Relaxed surfaces of Pb2LuTaO6 (Fm-3m)

Miller indices refer to the conventional cell with roughly a = 8.3 Å. A slab's termination, or an adsorbate's site, needn't be the most stable one. Unless it was free, the lattice is the bulk crystal's, which may come from another functional.

A (331) slab (12 Lu, 72 O, 24 Pb and 12 Ta atoms), relaxed in r2SCAN with the first 42 atoms held:
120
Lattice="11.7303 0 0 2.9326 12.7828 0 0 0 26.6574" pbc="T T F"
Lu 5.865 9.419 11.426
Lu 11.73 9.419 11.426
O 1.536 0.993 11.834
O 4.33 0.993 11.834
O 7.401 0.993 11.834
O 10.195 0.993 11.834
O 5.865 7.305 11.924
O 11.73 7.305 11.924
Pb 2.933 7.401 11.902
Pb 8.798 7.401 11.902
Ta 5.865 5.382 12.377
Ta 11.73 5.382 12.377
O 5.865 3.459 12.831
O 11.73 3.459 12.831
Pb 2.933 3.364 12.853
Pb 8.798 3.364 12.853
O 4.33 9.771 12.92
O 7.401 9.771 12.92
O 10.195 9.771 12.92
O 13.266 9.771 12.92
Lu 5.865 1.346 13.329
Lu 11.73 1.346 13.329
O 1.397 5.703 13.737
O 4.468 5.703 13.737
O 7.262 5.703 13.737
O 10.333 5.703 13.737
O 2.933 12.015 13.827
O 8.798 12.015 13.827
Pb 5.865 12.11 13.804
Pb 11.73 12.11 13.804
Ta 2.933 10.092 14.28
Ta 8.798 10.092 14.28
O 2.933 8.169 14.733
O 8.798 8.169 14.733
O 1.536 1.698 14.823
O 4.33 1.698 14.823
O 7.401 1.698 14.823
O 10.195 1.698 14.823
Pb 5.865 8.073 14.756
Pb 11.73 8.073 14.756
Lu 2.933 6.055 15.232
Lu 8.798 6.055 15.232
Pb 5.379 5.689 7.1
O 8.918 9.528 7.185
Pb 11.186 5.812 7.29
O 2.955 10.415 7.69
O 4.207 4.145 7.946
Lu 2.936 12.513 7.886
O 10.101 4.132 7.986
O 3.277 7.028 8.32
O 6.835 4.799 8.367
O 12.717 4.828 8.398
Pb 11.47 11.147 8.496
Pb 6.169 11.229 8.52
O 9.219 6.891 8.791
Ta 8.86 8.736 8.772
Ta 2.927 8.811 8.762
O 1.598 0.294 8.938
O 10.159 0.323 8.942
O 4.352 0.213 9.235
O 7.413 0.063 9.289
Lu 8.65 4.832 9.426
Lu 2.821 4.934 9.387
Pb 5.583 3.184 9.472
Pb 11.513 3.278 9.596
O 7.264 9.211 9.648
O 13.102 8.849 9.711
O 10.205 9.575 9.786
O 2.903 2.728 10.065
O 8.767 2.686 10.081
O 4.147 9.137 10.061
Ta 2.895 0.897 10.464
Ta 8.783 0.867 10.463
O 5.769 11.51 10.762
O 12.084 11.494 10.808
Pb 8.717 12.007 10.844
O 4.647 4.961 10.877
O 10.488 4.95 10.884
O 1.716 5.183 11.257
O 7.595 5.166 11.318
Pb 2.756 11.627 11.338
Pb 6.042 3.847 15.319
O 12.933 10.308 15.34
O 7.082 10.29 15.401
Pb 11.811 3.467 15.813
O 8.444 3.98 15.85
O 4.151 10.513 15.781
O 10.04 10.524 15.773
O 3.029 3.964 15.895
Ta 2.97 1.794 16.194
Ta 8.813 1.824 16.195
O 8.829 0.005 16.576
O 4.651 6.337 16.597
O 5.895 12.746 16.593
O 10.323 5.899 16.872
O 7.426 6.625 16.947
O 1.534 6.263 17.01
Pb 9.015 12.196 17.061
Lu 11.878 10.642 17.231
Pb 3.215 12.29 17.186
Lu 5.977 10.54 17.27
O 1.513 2.479 17.423
O 10.182 2.628 17.369
O 4.267 2.397 17.72
O 7.437 2.368 17.716
Ta 5.871 6.663 17.896
Ta 11.668 6.738 17.886
O 11.309 8.583 17.867
Pb 2.628 4.245 18.138
Pb 9.058 4.326 18.161
O 5.521 8.446 18.337
O 7.811 10.646 18.26
O 13.693 10.675 18.29
O 4.591 11.329 18.711
O 10.427 11.342 18.671
Lu 5.861 2.961 18.771
O 5.843 5.059 18.968
Pb 9.342 9.662 19.367
O 11.61 5.946 19.472
Pb 3.419 9.785 19.558

A (100) slab (3 Lu, 18 O, 6 Pb and 3 Ta atoms), relaxed in r2SCAN with the first 10 atoms held:
30
Lattice="5.8651 0 0 0 5.8651 0 0 0 25.7062" pbc="T T F"
O 2.933 2.933 11.767
Pb 2.933 0 11.865
Pb 0 2.933 11.865
O 0 0 11.963
Ta 0 0 13.939
O 1.397 1.397 13.939
O 4.468 1.397 13.939
Lu 2.933 2.933 13.939
O 1.397 4.468 13.939
O 4.468 4.468 13.939
O 0 0 7.617
O 2.933 2.933 7.8
Pb 2.933 0 7.935
Pb 0 2.933 7.935
Lu 0 0 9.713
Ta 2.933 2.933 9.718
O 1.532 1.532 9.767
O 4.334 1.532 9.767
O 1.532 4.334 9.767
O 4.334 4.334 9.767
O 0 0 16
O 2.933 2.933 16.083
Pb 2.933 0 16.2
Pb 0 2.933 16.2
Ta 2.933 2.933 17.911
Lu 0 0 18.07
O 1.549 1.549 18.059
O 4.316 1.549 18.059
O 1.549 4.316 18.059
O 4.316 4.316 18.059

A (110) slab (4 Lu, 24 O, 8 Pb and 4 Ta atoms), relaxed in r2SCAN with the first 16 atoms held:
40
Lattice="5.8651 0 0 0 8.2946 0 0 0 26.8317" pbc="T T F"
Lu 0 0 11.95
Pb 2.933 2.074 11.95
O 0 2.172 11.95
Ta 0 4.147 11.95
O 0 6.123 11.95
Pb 2.933 6.221 11.95
O 1.397 4.147 13.347
O 4.468 4.147 13.347
O 1.536 0 13.485
O 4.33 0 13.485
Ta 2.933 0 14.882
O 2.933 1.976 14.882
Pb 0 2.074 14.882
Lu 2.933 4.147 14.882
Pb 0 6.221 14.882
O 2.933 6.319 14.882
O 1.339 0 7.767
O 4.526 0 7.767
Pb 0 1.608 8.765
Pb 0 6.687 8.765
Ta 2.933 0 8.857
O 2.933 2.013 8.866
O 2.933 6.282 8.866
Lu 2.933 4.147 9.206
O 1.534 0 10.385
O 4.332 0 10.385
O 1.466 4.147 10.593
O 4.399 4.147 10.593
O 1.467 0 16.238
O 4.398 0 16.238
O 1.399 4.147 16.447
O 4.466 4.147 16.447
Lu 0 0 17.625
O 0 2.135 17.965
Ta 0 4.147 17.974
O 0 6.16 17.965
Pb 2.933 2.54 18.067
Pb 2.933 5.755 18.067
O 1.593 4.147 19.065
O 4.272 4.147 19.065

A (210) slab (9 Lu, 54 O, 18 Pb and 9 Ta atoms), relaxed in r2SCAN with the first 30 atoms held:
90
Lattice="8.2946 0 0 -4.1473 9.2736 0 0 0 31.1367" pbc="T T F"
O 0 2.826 13.184
O -2.172 7.419 13.272
Lu 0 7.419 13.272
O 2.172 7.419 13.272
Ta 4.147 7.419 13.272
O 4.147 2.738 13.36
O 4.147 0.088 14.243
Pb -2.074 4.637 14.199
Pb 2.074 4.637 14.199
O 4.147 9.186 14.155
O 4.147 6.535 15.039
Lu 0 1.855 15.127
O 2.172 1.855 15.127
Ta 4.147 1.855 15.127
O 6.123 1.855 15.127
O 0 6.448 15.214
O 4.147 3.622 16.01
O 0 3.797 16.098
Pb -2.074 8.346 16.054
Pb 2.074 8.346 16.054
O 4.147 0.971 16.894
O -1.976 5.564 16.981
Ta 0 5.564 16.981
O 1.976 5.564 16.981
Lu 4.147 5.564 16.981
O 0 0.884 17.069
Pb 2.074 2.782 17.909
Pb 6.221 2.782 17.909
O 0 7.331 17.865
O 4.147 7.507 17.952
O -2.316 5.256 7.31
O 2.316 5.256 7.31
Lu 0 5.643 7.79
O 0 1.585 7.909
Ta 4.147 5.59 7.879
O 4.147 1.234 8.013
O 4.147 7.315 8.434
Pb 1.859 2.637 8.644
Pb 6.435 2.637 8.644
O 0 7.483 8.603
Lu 0 0.009 9.409
Ta 4.147 0.064 9.405
O 0 4.381 9.426
O 4.147 4.641 9.426
O -1.973 9.218 9.732
O 1.973 9.218 9.732
O 0 1.805 10.654
Pb -1.989 6.932 10.684
Pb 1.989 6.932 10.684
O 4.147 1.555 10.791
O 0 8.104 11.239
O 1.975 3.497 11.376
O 6.319 3.497 11.376
Ta 0 3.661 11.439
Lu 4.147 3.746 11.405
O 4.147 8.053 11.359
Pb 2.181 1.136 12.239
Pb 6.114 1.136 12.239
O 0 5.42 12.25
O 4.147 5.524 12.57
O 0 4.632 18.748
O -2.179 9.259 18.676
O 2.179 9.259 18.676
Ta 0 0.109 18.857
Lu 4.147 0.054 18.884
O 4.147 5.027 19.166
O 4.147 2.247 19.441
Pb -2.29 6.562 19.487
Pb 2.29 6.562 19.487
O 0 1.83 19.682
O 4.147 8.214 20.517
Lu 0 3.723 20.727
Ta 4.147 3.595 20.844
O 0 8.354 20.814
O 2.177 3.962 20.908
O 6.118 3.962 20.908
O 4.147 5.274 22.15
O 4.147 2.537 22.329
O 0 5.396 22.266
Lu 4.147 7.416 22.424
Ta 0 7.483 22.437
O 0 2.539 22.598
O -1.973 7.037 22.577
O 1.973 7.037 22.577
Pb 1.737 1.069 22.714
Pb 6.558 1.069 22.714
Pb -2.056 4.763 23.153
Pb 2.056 4.763 23.153
O 4.147 9.18 23.56
O 0 8.723 23.725

A (331) slab (18 Lu, 108 O, 36 Pb and 18 Ta atoms), relaxed in r2SCAN with the first 62 atoms held:
180
Lattice="11.7303 0 0 2.9326 12.7828 0 0 0 32.3662" pbc="T T F"
Lu 5.865 1.346 13.329
Lu 11.73 1.346 13.329
O 1.397 5.703 13.737
O 4.468 5.703 13.737
O 7.262 5.703 13.737
O 10.333 5.703 13.737
O 2.933 12.015 13.827
O 8.798 12.015 13.827
Pb 5.865 12.11 13.804
Pb 11.73 12.11 13.804
Ta 2.933 10.092 14.28
Ta 8.798 10.092 14.28
O 2.933 8.169 14.733
O 8.798 8.169 14.733
O 1.536 1.698 14.823
O 4.33 1.698 14.823
O 7.401 1.698 14.823
O 10.195 1.698 14.823
Pb 5.865 8.073 14.756
Pb 11.73 8.073 14.756
Lu 2.933 6.055 15.232
Lu 8.798 6.055 15.232
O 4.33 10.412 15.64
O 7.401 10.412 15.64
O 10.195 10.412 15.64
O 13.266 10.412 15.64
O 2.933 3.941 15.73
O 8.798 3.941 15.73
Pb 5.865 4.037 15.707
Pb 11.73 4.037 15.707
Ta 2.933 2.018 16.183
Ta 8.798 2.018 16.183
O 2.933 0.095 16.636
O 8.798 0.095 16.636
Pb 0 0 16.659
Pb 5.865 0 16.659
O 4.468 6.407 16.726
O 7.262 6.407 16.726
O 10.333 6.407 16.726
O 13.127 6.407 16.726
Lu 5.865 10.764 17.135
Lu 11.73 10.764 17.135
O 1.536 2.339 17.543
O 4.33 2.339 17.543
O 7.401 2.339 17.543
O 10.195 2.339 17.543
Pb 2.933 8.746 17.61
O 5.865 8.651 17.633
Pb 8.798 8.746 17.61
O 11.73 8.651 17.633
Ta 5.865 6.728 18.086
Ta 11.73 6.728 18.086
O 5.865 4.805 18.539
O 11.73 4.805 18.539
Pb 2.933 4.709 18.562
Pb 8.798 4.709 18.562
O 4.33 11.117 18.629
O 7.401 11.117 18.629
O 10.195 11.117 18.629
O 13.266 11.117 18.629
Lu 5.865 2.691 19.037
Lu 11.73 2.691 19.037
Pb 5.303 5.573 7.093
Pb 11.052 5.624 7.171
O 8.693 9.519 7.3
O 2.854 10.241 7.758
O 4.115 4.01 7.928
Lu 2.916 12.33 7.946
O 10.017 3.938 7.975
O 6.77 4.597 8.308
O 3.286 6.874 8.299
O 12.607 4.737 8.374
Pb 6.282 11.209 8.444
O 9.213 6.706 8.544
Pb 11.378 11.076 8.459
Ta 8.819 8.549 8.789
Ta 2.925 8.644 8.837
O 1.614 0.156 8.932
O 10.154 0.309 8.918
O 4.357 0.265 9.164
O 7.4 0.052 9.276
Lu 2.733 4.875 9.324
Pb 5.487 2.989 9.386
Lu 8.572 4.736 9.372
Pb 11.443 3.145 9.529
O 10.219 9.382 9.731
O 13.135 8.605 9.834
O 7.277 8.888 9.765
O 4.206 9.015 10.046
O 2.792 2.655 10.107
O 8.734 2.601 10.186
Ta 2.883 0.809 10.465
Ta 8.797 0.753 10.468
O 12.062 11.333 10.626
O 5.962 11.406 10.66
O 4.521 4.966 10.847
Pb 8.686 11.94 10.841
O 10.434 4.924 10.865
O 7.448 5.144 11.212
O 1.605 5.179 11.207
Pb 2.722 11.504 11.308
Lu 5.842 9.402 11.428
Lu 11.636 9.354 11.414
O 10.249 0.653 11.813
O 4.336 0.844 11.792
O 1.575 0.683 11.874
O 7.493 0.679 11.917
O 5.99 7.309 12.095
O 11.862 7.326 12.14
Pb 2.525 7.23 12.15
Pb 8.342 7.279 12.206
Ta 5.716 5.357 12.26
Ta 11.597 5.366 12.3
Pb 2.593 3.603 12.79
Pb 8.426 3.604 12.823
O 13.373 9.816 12.759
O 6.043 3.493 12.87
O 11.925 3.492 12.873
O 7.453 9.649 12.89
O 10.373 9.806 13.05
O 4.468 9.892 13.015
O 4.29 7.014 19.316
O 10.195 6.928 19.351
Pb 3.304 0.432 19.543
O 5.688 0.544 19.496
O 11.536 0.545 19.493
O 7.21 7.171 19.476
Pb 9.137 0.434 19.576
O 13.02 7.003 19.607
Ta 3.066 11.453 20.066
Ta 8.947 11.463 20.106
O 2.801 9.494 20.226
Pb 6.321 9.54 20.16
Pb 12.137 9.589 20.216
O 8.673 9.51 20.271
O 4.238 3.358 20.449
O 10.155 3.354 20.492
O 7.395 3.193 20.574
O 1.481 3.384 20.553
Lu 8.821 7.418 20.938
Lu 3.027 7.465 20.952
Pb 11.941 5.316 21.058
O 13.058 11.641 21.159
O 7.215 11.675 21.154
Pb 5.977 4.879 21.525
O 4.228 11.895 21.501
O 10.142 11.854 21.519
O 8.701 5.413 21.706
O 2.601 5.487 21.74
Ta 8.847 3.228 21.901
Ta 2.933 3.283 21.899
O 2.996 1.436 22.18
O 8.939 1.382 22.259
O 10.456 7.804 22.32
O 13.258 8.214 22.532
O 4.444 7.438 22.636
O 7.386 7.932 22.601
Pb 0.288 0.891 22.837
Pb 6.244 1.048 22.98
Lu 11.93 11.945 23.042
Lu 6.091 12.084 22.995
O 4.33 3.985 23.09
O 7.373 3.772 23.202
O 1.577 3.728 23.448
O 10.116 3.881 23.435
Ta 11.738 8.176 23.53
Ta 5.844 8.271 23.577
O 5.449 10.114 23.823
Pb 8.381 5.61 23.922
Pb 3.285 5.744 23.908
O 13.787 12.082 23.992
O 11.377 9.945 24.067
O 7.893 12.222 24.058
O 7.615 0.027 24.438
O 1.713 0.099 24.391
Lu 11.747 4.489 24.42
O 11.809 6.579 24.608
O 5.97 7.3 25.067
Pb 3.611 11.195 25.195
Pb 9.36 11.247 25.274

A (110) slab (6 Lu, 36 O, 12 Pb and 6 Ta atoms), relaxed in r2SCAN with the first 24 atoms held:
60
Lattice="5.8651 0 0 0 8.2946 0 0 0 32.6968" pbc="T T F"
O 1.397 4.147 13.347
O 4.468 4.147 13.347
O 1.536 0 13.485
O 4.33 0 13.485
Ta 2.933 0 14.882
O 2.933 1.976 14.882
Pb 0 2.074 14.882
Lu 2.933 4.147 14.882
Pb 0 6.221 14.882
O 2.933 6.319 14.882
O 1.536 0 16.279
O 4.33 0 16.279
O 1.397 4.147 16.418
O 4.468 4.147 16.418
Lu 0 0 17.815
Pb 2.933 2.074 17.815
O 0 2.172 17.815
Ta 0 4.147 17.815
O 0 6.123 17.815
Pb 2.933 6.221 17.815
O 1.397 4.147 19.212
O 4.468 4.147 19.212
O 1.536 0 19.35
O 4.33 0 19.35
O 1.341 0 7.734
O 4.524 0 7.734
Pb 0 1.623 8.563
Pb 0 6.671 8.563
O 2.933 2.012 8.791
O 2.933 6.283 8.791
Ta 2.933 0 8.91
Lu 2.933 4.147 9.23
O 1.539 0 10.375
O 4.326 0 10.375
O 1.43 4.147 10.584
O 4.435 4.147 10.584
Lu 0 0 11.895
Ta 0 4.147 11.921
Pb 2.933 2.052 12.163
O 0 2.173 12.156
O 0 6.122 12.156
Pb 2.933 6.242 12.163
O 2.933 1.974 20.541
Pb 0 2.095 20.534
Pb 0 6.2 20.534
O 2.933 6.32 20.541
Ta 2.933 0 20.776
Lu 2.933 4.147 20.802
O 1.502 0 22.113
O 4.363 0 22.113
O 1.394 4.147 22.322
O 4.472 4.147 22.322
Lu 0 0 23.467
Ta 0 4.147 23.787
O 0 2.135 23.906
O 0 6.159 23.906
Pb 2.933 2.524 24.134
Pb 2.933 5.77 24.134
O 1.592 4.147 24.963
O 4.273 4.147 24.963
